Relaxed structures: P42/mnm MgF2(100) on Pbam PbZrO3(011)

6 cells of MgF2(100) on 1 of PbZrO3(011), with [001] along [100]; the film is strained by +4.4% and −2.9% in the plane and −1.2% along its normal. The learned potential PET-MAD placed the film on the substrate, for up to three pairs of terminations. DFT then relaxed up to 6 Å on each side of the interface, with the rest of the substrate held and the rest of the film rigid, and the same atoms of each slab alone.

The interface (96 F, 48 Mg, 72 O, 24 Pb and 24 Zr atoms), relaxed in r2SCAN+rVV10:
264
Lattice="5.8805 0 0 0 14.369 0 0 0 53.76" pbc="T T F"
O 1.962 10.779 7.194
O 0.887 3.33 7.505
Pb 0.787 1.227 7.937
Pb 1.995 8.685 7.932
O 4.571 1.221 8.61
Zr 1.446 4.715 8.758
O 3.116 5.752 8.809
O 4.006 8.548 8.846
Zr 1.52 11.809 8.758
O 5.697 12.729 9.187
O 0.09 5.978 9.343
O 2.853 13.033 9.507
O 1.382 10.15 9.891
Zr 4.314 6.905 10.034
Pb 4.3 3.116 10.119
Zr 4.43 14.151 10.054
O 1.877 3.508 10.299
Pb 4.558 10.308 10.304
O 0.413 0.813 10.701
O 3.366 1.279 11.139
O 2.672 7.774 11.239
O 5.533 8.262 11.26
O 4.085 5.456 11.659
Zr 1.476 2.117 11.819
Zr 1.469 9.303 11.854
Pb 1.137 13.052 11.921
Pb 1.73 5.789 11.967
O 4.64 13.194 12.013
O 3.015 10.55 12.474
O 0.057 10.751 12.452
O 5.811 3.183 12.692
O 2.872 3.146 13.095
O 1.622 0.632 13.298
Pb 4.129 0.967 13.53
Zr 4.46 4.531 13.514
Pb 4.649 8.094 13.49
Zr 4.36 11.719 13.509
O 1.176 8.431 13.724
O 2.759 5.789 14.064
O 5.699 6.011 14.219
O 0.182 12.675 14.495
O 3.122 12.897 14.65
O 4.705 10.255 14.99
Pb 1.752 3.35 15.184
Zr 1.52 6.967 15.205
Pb 1.231 10.592 15.224
Zr 1.42 14.155 15.2
O 4.259 3.685 15.416
O 2.94 1.213 15.719
O 0 1.095 15.889
O 2.94 8.07 16.19
O 0 7.952 16.36
O 1.319 5.481 16.663
Zr 4.46 2.199 16.875
Pb 4.692 5.816 16.895
Zr 4.36 9.38 16.88
Pb 4.172 12.943 16.856
O 1.764 13.28 17.089
O 0.182 10.638 17.43
O 3.122 10.86 17.584
O 2.759 3.154 17.861
O 5.699 3.377 18.015
O 4.116 0.735 18.355
Pb 1.189 8.198 18.549
Pb 1.709 1.071 18.589
Zr 1.52 4.634 18.565
Zr 1.42 11.816 18.57
O 4.562 8.533 18.782
O 0 6.062 19.084
O 2.94 5.944 19.254
O 0 12.919 19.556
O 2.94 12.801 19.726
O 1.622 10.33 20.028
Pb 4.649 3.423 20.221
Zr 4.36 7.048 20.24
Zr 4.46 14.229 20.245
Pb 4.129 10.665 20.261
O 1.176 3.759 20.455
O 2.759 1.118 20.795
O 5.699 1.34 20.949
O 0.182 8.003 21.226
O 3.122 8.225 21.38
O 4.705 5.584 21.721
Zr 1.52 2.295 21.935
Zr 1.42 9.483 21.93
Pb 1.752 13.047 21.914
Pb 1.231 5.92 21.954
O 4.36 13.35 22.148
O 3.013 10.865 22.524
O 0.083 10.82 22.783
O 2.871 3.449 22.933
O 5.851 3.291 23.021
O 1.261 0.84 23.432
Pb 4.18 8.177 23.524
Zr 4.413 4.663 23.581
Pb 4.76 1.09 23.672
Zr 4.438 11.95 23.68
O 1.76 8.614 23.763
O 0.134 5.994 24.129
O 3.099 6.222 24.09
O 2.728 12.93 24.487
O 5.651 13.16 24.88
Pb 1.486 3.405 25.169
Zr 1.509 6.959 25.314
Pb 1.684 10.333 25.284
O 4.318 3.74 25.45
Zr 1.53 14.256 25.416
O 4.298 10.797 25.514
O 2.873 1.387 25.901
O 0.015 1.476 25.885
O 0.128 8.344 26.031
O 2.916 8.384 26.131
O 1.839 5.449 26.508
Zr 4.366 2.262 26.932
Pb 4.164 5.697 26.872
Zr 4.55 9.281 26.872
Pb 5.003 12.649 27.135
O 1.23 13.521 27.327
O 4.295 3.804 28.16
O 5.608 10.559 28.234
F 2.86 10.438 28.362
F 3.044 1.183 28.549
F 5.604 1.227 28.578
F 4.324 8.263 28.628
F 5.803 6.005 28.851
F 2.937 6.069 28.927
Mg 1.388 0.185 29.048
Mg 1.28 10.077 29.448
Mg 1.417 5.288 29.715
Mg 4.275 9.88 29.723
Mg 4.309 0.477 29.829
Mg 4.368 5.048 29.777
F 5.801 13.691 30.25
F 2.814 13.704 30.276
F 0.029 4.168 30.597
F 2.797 4.18 30.602
F 2.697 9.111 30.575
F 5.85 9.118 30.596
F 1.363 11.496 30.818
F 1.392 1.774 30.928
F 4.295 11.456 30.89
F 4.328 1.859 31.07
F 4.334 6.611 31.094
F 1.374 6.67 31.065
Mg 2.821 12.375 31.82
Mg 5.787 12.37 31.815
Mg 2.817 2.761 31.922
Mg 5.843 2.754 31.921
Mg 2.846 7.604 31.902
Mg 5.791 7.607 31.921
F 1.364 13.325 32.733
F 4.311 13.375 32.668
F 4.331 3.708 32.819
F 4.311 8.572 32.793
F 1.387 3.671 32.883
F 1.379 8.516 32.869
F 2.844 10.944 33.223
F 5.787 10.94 33.219
F 2.847 1.304 33.257
F 5.792 1.303 33.257
F 2.846 6.131 33.272
F 5.792 6.134 33.281
Mg 1.378 0.4 34.172
Mg 4.318 0.4 34.172
Mg 1.378 5.189 34.172
Mg 4.318 5.189 34.172
Mg 1.378 9.979 34.172
Mg 4.318 9.979 34.172
F 2.848 4.24 35.073
F 5.788 4.24 35.073
F 2.848 9.03 35.073
F 5.788 9.03 35.073
F 2.848 13.819 35.073
F 5.788 13.819 35.073
F 1.378 1.85 35.531
F 4.318 1.85 35.531
F 1.378 6.639 35.531
F 4.318 6.639 35.531
F 1.378 11.429 35.531
F 4.318 11.429 35.531
Mg 2.848 2.795 36.435
Mg 5.788 2.795 36.435
Mg 2.848 7.584 36.435
Mg 5.788 7.584 36.435
Mg 2.848 12.374 36.435
Mg 5.788 12.374 36.435
F 1.378 3.742 37.34
F 4.318 3.742 37.34
F 1.378 8.531 37.34
F 4.318 8.531 37.34
F 1.378 13.321 37.34
F 4.318 13.321 37.34
F 2.848 1.345 37.796
F 5.788 1.345 37.796
F 2.848 6.135 37.796
F 5.788 6.135 37.796
F 2.848 10.924 37.796
F 5.788 10.924 37.796
Mg 1.378 0.4 38.702
Mg 4.318 0.4 38.702
Mg 1.378 5.189 38.702
Mg 4.318 5.189 38.702
Mg 1.378 9.979 38.702
Mg 4.318 9.979 38.702
F 2.848 4.24 39.603
F 5.788 4.24 39.603
F 2.848 9.03 39.603
F 5.788 9.03 39.603
F 2.848 13.819 39.603
F 5.788 13.819 39.603
F 1.378 1.85 40.06
F 4.318 1.85 40.06
F 1.378 6.639 40.06
F 4.318 6.639 40.06
F 1.378 11.429 40.06
F 4.318 11.429 40.06
Mg 2.848 2.795 40.965
Mg 5.788 2.795 40.965
Mg 2.848 7.584 40.965
Mg 5.788 7.584 40.965
Mg 2.848 12.374 40.965
Mg 5.788 12.374 40.965
F 1.378 3.731 41.885
F 4.318 3.731 41.885
F 1.378 8.521 41.885
F 4.318 8.521 41.885
F 1.378 13.311 41.885
F 4.318 13.311 41.885
F 2.847 1.341 42.334
F 5.787 1.341 42.334
F 2.847 6.131 42.334
F 5.787 6.131 42.334
F 2.847 10.921 42.334
F 5.787 10.921 42.334
Mg 1.377 0.399 43.246
Mg 4.318 0.399 43.246
Mg 1.377 5.189 43.246
Mg 4.318 5.189 43.246
Mg 1.377 9.979 43.246
Mg 4.318 9.979 43.246
F 2.847 4.234 44.154
F 5.787 4.234 44.154
F 2.847 9.023 44.154
F 5.787 9.023 44.154
F 2.847 13.813 44.154
F 5.787 13.813 44.154
F 1.378 1.764 44.679
F 4.318 1.764 44.679
F 1.378 6.553 44.679
F 4.318 6.553 44.679
F 1.378 11.343 44.679
F 4.318 11.343 44.679
Mg 2.847 2.851 45.536
Mg 5.788 2.851 45.536
Mg 2.847 7.64 45.536
Mg 5.788 7.64 45.536
Mg 2.847 12.43 45.536
Mg 5.788 12.43 45.536
F 1.377 3.422 46.561
F 4.318 3.422 46.561
F 1.377 8.211 46.561
F 4.318 8.211 46.561
F 1.377 13.001 46.561
F 4.318 13.001 46.561

The strained slab of P42/mnm MgF2(100) alone (96 F and 48 Mg atoms), relaxed in r2SCAN+rVV10:
144
Lattice="5.8805 0 0 0 14.369 0 0 0 32" pbc="T T F"
F 2.857 1.038 7.031
F 5.798 1.038 7.031
F 2.858 5.828 7.031
F 5.798 5.828 7.031
F 2.857 10.617 7.031
F 5.797 10.617 7.031
Mg 1.387 0.45 8.034
Mg 4.327 0.45 8.034
Mg 1.387 5.239 8.034
Mg 4.328 5.239 8.034
Mg 1.387 10.029 8.034
Mg 4.327 10.029 8.034
F 2.858 4.151 8.891
F 5.798 4.151 8.89
F 2.857 8.941 8.89
F 5.797 8.941 8.891
F 2.857 13.731 8.89
F 5.798 13.73 8.89
F 1.387 1.827 9.425
F 4.327 1.827 9.425
F 1.387 6.617 9.425
F 4.328 6.617 9.425
F 1.387 11.406 9.425
F 4.327 11.406 9.425
Mg 2.857 2.787 10.32
Mg 5.798 2.787 10.32
Mg 2.857 7.577 10.319
Mg 5.798 7.577 10.32
Mg 2.857 12.366 10.32
Mg 5.797 12.366 10.319
F 1.387 3.732 11.233
F 4.327 3.732 11.233
F 1.387 8.522 11.233
F 4.327 8.522 11.233
F 1.387 13.311 11.233
F 4.327 13.311 11.233
F 2.857 1.333 11.689
F 5.798 1.333 11.689
F 2.857 6.123 11.689
F 5.798 6.123 11.689
F 2.857 10.912 11.689
F 5.798 10.912 11.689
Mg 1.387 0.395 12.606
Mg 4.327 0.395 12.606
Mg 1.387 5.184 12.606
Mg 4.327 5.184 12.606
Mg 1.387 9.974 12.606
Mg 4.327 9.974 12.606
F 2.857 4.235 13.507
F 5.797 4.235 13.507
F 2.857 9.024 13.507
F 5.797 9.024 13.507
F 2.857 13.814 13.507
F 5.797 13.814 13.507
F 1.387 1.844 13.964
F 4.327 1.844 13.964
F 1.387 6.634 13.964
F 4.327 6.634 13.964
F 1.387 11.424 13.964
F 4.327 11.424 13.964
Mg 2.857 2.789 14.869
Mg 5.797 2.789 14.869
Mg 2.857 7.579 14.869
Mg 5.797 7.579 14.869
Mg 2.857 12.369 14.869
Mg 5.797 12.369 14.869
F 1.387 3.737 15.774
F 4.327 3.737 15.774
F 1.387 8.526 15.774
F 4.327 8.526 15.774
F 1.387 13.316 15.774
F 4.327 13.316 15.774
F 2.857 1.34 16.23
F 5.798 1.34 16.23
F 2.857 6.13 16.23
F 5.798 6.13 16.23
F 2.857 10.919 16.23
F 5.798 10.919 16.23
Mg 1.387 0.395 17.136
Mg 4.327 0.395 17.136
Mg 1.387 5.184 17.136
Mg 4.327 5.184 17.136
Mg 1.387 9.974 17.136
Mg 4.327 9.974 17.136
F 2.857 4.235 18.037
F 5.797 4.235 18.037
F 2.857 9.024 18.037
F 5.797 9.024 18.037
F 2.857 13.814 18.037
F 5.797 13.814 18.037
F 1.387 1.844 18.494
F 4.327 1.844 18.494
F 1.387 6.634 18.494
F 4.327 6.634 18.494
F 1.387 11.424 18.494
F 4.327 11.424 18.494
Mg 2.857 2.789 19.399
Mg 5.797 2.789 19.399
Mg 2.857 7.579 19.399
Mg 5.797 7.579 19.399
Mg 2.857 12.369 19.399
Mg 5.797 12.369 19.399
F 1.387 3.726 20.318
F 4.327 3.726 20.318
F 1.387 8.516 20.318
F 4.327 8.516 20.318
F 1.387 13.305 20.318
F 4.327 13.305 20.318
F 2.857 1.336 20.767
F 5.797 1.336 20.767
F 2.857 6.126 20.767
F 5.797 6.126 20.767
F 2.857 10.915 20.767
F 5.797 10.915 20.767
Mg 1.387 0.394 21.68
Mg 4.327 0.394 21.68
Mg 1.387 5.184 21.68
Mg 4.327 5.184 21.68
Mg 1.387 9.973 21.68
Mg 4.327 9.973 21.68
F 2.856 4.229 22.588
F 5.796 4.229 22.588
F 2.856 9.018 22.588
F 5.796 9.018 22.588
F 2.856 13.808 22.588
F 5.796 13.808 22.588
F 1.387 1.758 23.113
F 4.327 1.758 23.113
F 1.387 6.548 23.113
F 4.327 6.548 23.113
F 1.387 11.338 23.113
F 4.327 11.338 23.113
Mg 2.857 2.845 23.97
Mg 5.797 2.845 23.97
Mg 2.857 7.635 23.97
Mg 5.797 7.635 23.97
Mg 2.857 12.425 23.97
Mg 5.797 12.425 23.97
F 1.387 3.417 24.995
F 4.327 3.417 24.995
F 1.387 8.206 24.995
F 4.327 8.206 24.995
F 1.387 12.996 24.995
F 4.327 12.996 24.995
